Relaxed surfaces of AuGeAsTe (R3m)

Miller indices refer to the conventional cell with roughly a = 4.2 Å, c = 21.3 Å. A slab's termination, or an adsorbate's site, needn't be the most stable one. Unless it was free, the lattice is the bulk crystal's, which may come from another functional.

A (01-12) slab (3 As, 3 Au, 3 Ge and 3 Te atoms), relaxed in r2SCAN+rVV10 with the first 4 atoms held:
12
Lattice="4.1914 0 0 0 7.5039 0 0 0 21.9905" pbc="T T F"
Ge 2.096 1.217 10.566
Au 0 5.192 10.642
Te 2.096 3.684 11.407
As 0 7.489 11.425
Ge 0 1.957 6.951
Au 2.096 6.113 7.845
Te 0 4.458 7.94
As 2.096 1.014 8.13
Ge 0 0.021 13.912
Au 2.096 4.035 14.11
As 2.096 6.408 14.818
Te 0 2.479 14.896

A (01-12) slab with CO2H added as an adsorbate (6 As, 6 Au, 1 C, 6 Ge, 1 H, 2 O and 6 Te atoms), relaxed in r2SCAN+rVV10 with the first 16 atoms held:
28
Lattice="-8.3828 0 0 -4.1914 -7.5039 0 0 0 21.9905" pbc="T T F"
Te -8.383 -5.025 5.844
Te -4.191 -5.025 5.844
As -6.287 -1.096 5.922
As -2.096 -1.096 5.922
Au -6.287 -3.469 6.631
Au -2.096 -3.469 6.631
Ge -8.383 -7.482 6.828
Ge -4.191 -7.482 6.828
Te -10.478 -3.82 9.334
Te -6.287 -3.82 9.334
As -8.383 -0.015 9.316
As -4.191 -0.015 9.316
Au -8.383 -2.312 10.099
Au -4.191 -2.312 10.099
Ge -10.478 -6.287 10.175
Ge -6.287 -6.287 10.175
Au -6.253 -2.135 12.108
Au -2.126 -2.145 12.108
As -10.423 -7.062 12.47
As -6.34 -7.068 12.465
Ge -4.195 -6.01 13.212
Te -8.377 -3.352 13.265
Te -4.191 -3.352 13.391
Ge -8.367 -6.005 13.789
C -4.341 -6.454 15.176
O -5.386 -6.648 15.74
O -11.524 -6.493 15.785
H -11.676 -6.696 16.725

A (01-12) slab (6 As, 6 Au, 6 Ge and 6 Te atoms), relaxed in r2SCAN+rVV10 with the first 16 atoms held:
24
Lattice="-8.3828 0 0 -4.1914 -7.5039 0 0 0 21.9905" pbc="T T F"
Ge -8.383 -5.547 5.701
Ge -4.191 -5.547 5.701
Au -6.287 -1.391 6.595
Au -2.096 -1.391 6.595
Te -8.383 -3.046 6.69
Te -4.191 -3.046 6.69
As -10.478 -6.49 6.88
As -6.287 -6.49 6.88
Ge -10.478 -6.287 9.316
Ge -6.287 -6.287 9.316
Au -8.383 -2.312 9.392
Au -4.191 -2.312 9.392
Te -10.478 -3.82 10.157
Te -6.287 -3.82 10.157
As -8.383 -0.015 10.175
As -4.191 -0.015 10.175
Ge -8.382 -7.468 12.656
Ge -4.19 -7.469 12.656
Au -6.285 -3.445 12.868
Au -2.095 -3.442 12.869
As -6.285 -1.069 13.593
As -2.094 -1.068 13.594
Te -8.382 -5.008 13.654
Te -4.189 -5.009 13.655

A (01-12) slab with CO2H added as an adsorbate (6 As, 6 Au, 1 C, 6 Ge, 1 H, 2 O and 6 Te atoms), relaxed in r2SCAN+rVV10 with the first 16 atoms held:
28
Lattice="-8.3828 0 0 -4.1914 -7.5039 0 0 0 21.9905" pbc="T T F"
Te -8.383 -5.025 5.844
Te -4.191 -5.025 5.844
As -6.287 -1.096 5.922
As -2.096 -1.096 5.922
Au -6.287 -3.469 6.631
Au -2.096 -3.469 6.631
Ge -8.383 -7.482 6.828
Ge -4.191 -7.482 6.828
Te -10.478 -3.82 9.334
Te -6.287 -3.82 9.334
As -8.383 -0.015 9.316
As -4.191 -0.015 9.316
Au -8.383 -2.312 10.099
Au -4.191 -2.312 10.099
Ge -10.478 -6.287 10.175
Ge -6.287 -6.287 10.175
Au -2.103 -2.184 12.076
Au -6.27 -2.114 12.107
As -6.334 -7.062 12.475
As -10.431 -7.029 12.474
Ge -4.192 -5.935 13.16
Te -8.367 -3.312 13.318
Te -4.186 -3.272 13.391
Ge -8.353 -5.975 13.79
O -4.017 -6.431 14.961
O -5.969 -5.425 15.437
C -4.985 -6.054 15.768
H -4.802 -6.378 16.804

A (01-12) slab (6 As, 6 Au, 6 Ge and 6 Te atoms), relaxed in r2SCAN+rVV10 with the first 16 atoms held:
24
Lattice="-8.3828 0 0 -4.1914 -7.5039 0 0 0 21.9905" pbc="T T F"
Te -8.383 -5.025 5.844
Te -4.191 -5.025 5.844
As -6.287 -1.096 5.922
As -2.096 -1.096 5.922
Au -6.287 -3.469 6.631
Au -2.096 -3.469 6.631
Ge -8.383 -7.482 6.828
Ge -4.191 -7.482 6.828
Te -10.478 -3.82 9.334
Te -6.287 -3.82 9.334
As -8.383 -0.015 9.316
As -4.191 -0.015 9.316
Au -8.383 -2.312 10.099
Au -4.191 -2.312 10.099
Ge -10.478 -6.287 10.175
Ge -6.287 -6.287 10.175
Au -6.249 -2.092 12.115
Au -2.142 -2.095 12.116
As -10.494 -7.081 12.472
As -6.276 -7.083 12.472
Te -8.384 -3.479 13.07
Te -4.198 -3.449 13.238
Ge -8.384 -6.099 13.597
Ge -4.193 -6.118 13.702
